Relaxed crystal structures

Cs2TcI4Cl2 (I4/mmm), relaxed in r2SCAN+rVV10:
{"group": "I4/mmm", "cell": {"a": 7.9, "c": 10.926}, "sites": [["Cs", "4d", 0, 0.5, 0.25], ["Tc", "2a", 0, 0, 0], ["I", "8h", 0.2461, 0.2461, 0], ["Cl", "4e", 0, 0, 0.2165]]}

Cs2ThI4Cl2 (I4/mmm), relaxed in r2SCAN+rVV10:
{"group": "I4/mmm", "cell": {"a": 8.487, "c": 10.741}, "sites": [["Cs", "4d", 0, 0.5, 0.25], ["Th", "2a", 0, 0, 0], ["I", "8h", 0.2573, 0.2573, 0], ["Cl", "4e", 0, 0, 0.2452]]}

Cs2ZrI4Cl2 (I4/mmm), relaxed in r2SCAN+rVV10:
{"group": "I4/mmm", "cell": {"a": 8.171, "c": 10.719}, "sites": [["Cs", "4d", 0, 0.5, 0.25], ["Zr", "2a", 0, 0, 0], ["I", "8h", 0.2498, 0.2498, 0], ["Cl", "4e", 0, 0, 0.2279]]}

Cs2CeI4Br2 (I4/mmm), relaxed in r2SCAN+rVV10:
{"group": "I4/mmm", "cell": {"a": 8.318, "c": 11.181}, "sites": [["Cs", "4d", 0, 0.5, 0.25], ["Ce", "2a", 0, 0, 0], ["I", "8h", 0.2564, 0.2564, 0], ["Br", "4e", 0, 0, 0.2467]]}

Cs2YI2Cl4 (I4/mmm), relaxed in r2SCAN+rVV10:
{"group": "I4/mmm", "cell": {"a": 8.357, "c": 9.261}, "sites": [["Cs", "4d", 0, 0.5, 0.25], ["Y", "2a", 0, 0, 0], ["Cl", "8h", 0.2188, 0.2188, 0], ["I", "4e", 0, 0, 0.3264]]}

Cs2UI4Br2 (I4/mmm), relaxed in r2SCAN+rVV10:
{"group": "I4/mmm", "cell": {"a": 8.362, "c": 11.088}, "sites": [["Cs", "4d", 0, 0.5, 0.25], ["U", "2a", 0, 0, 0], ["I", "8h", 0.2551, 0.2551, 0], ["Br", "4e", 0, 0, 0.2466]]}

Cs2CeI4Cl2 (I4/mmm), relaxed in r2SCAN+rVV10:
{"group": "I4/mmm", "cell": {"a": 8.33, "c": 10.824}, "sites": [["Cs", "4d", 0, 0.5, 0.25], ["Ce", "2a", 0, 0, 0], ["I", "8h", 0.257, 0.257, 0], ["Cl", "4e", 0, 0, 0.2393]]}

Rb2ThI4Cl2 (I4/mmm), relaxed in r2SCAN+rVV10:
{"group": "I4/mmm", "cell": {"a": 8.515, "c": 10.221}, "sites": [["Rb", "4d", 0, 0.5, 0.25], ["Th", "2a", 0, 0, 0], ["I", "8h", 0.2565, 0.2565, 0], ["Cl", "4e", 0, 0, 0.2562]]}

Cs2AgI2Cl4 (I4/mmm), relaxed in r2SCAN+rVV10:
{"group": "I4/mmm", "cell": {"a": 8.219, "c": 8.886}, "sites": [["Cs", "4d", 0, 0.5, 0.25], ["Ag", "2a", 0, 0, 0], ["Cl", "8h", 0.2092, 0.2092, 0], ["I", "4e", 0, 0, 0.346]]}

Cs2CeI4Cl2 (I4/mmm), relaxed in r2SCAN:
{"group": "I4/mmm", "cell": {"a": 8.474, "c": 11.121}, "sites": [["Cs", "4d", 0, 0.5, 0.25], ["Ce", "2a", 0, 0, 0], ["I", "8h", 0.2537, 0.2537, 0], ["Cl", "4e", 0, 0, 0.2332]]}
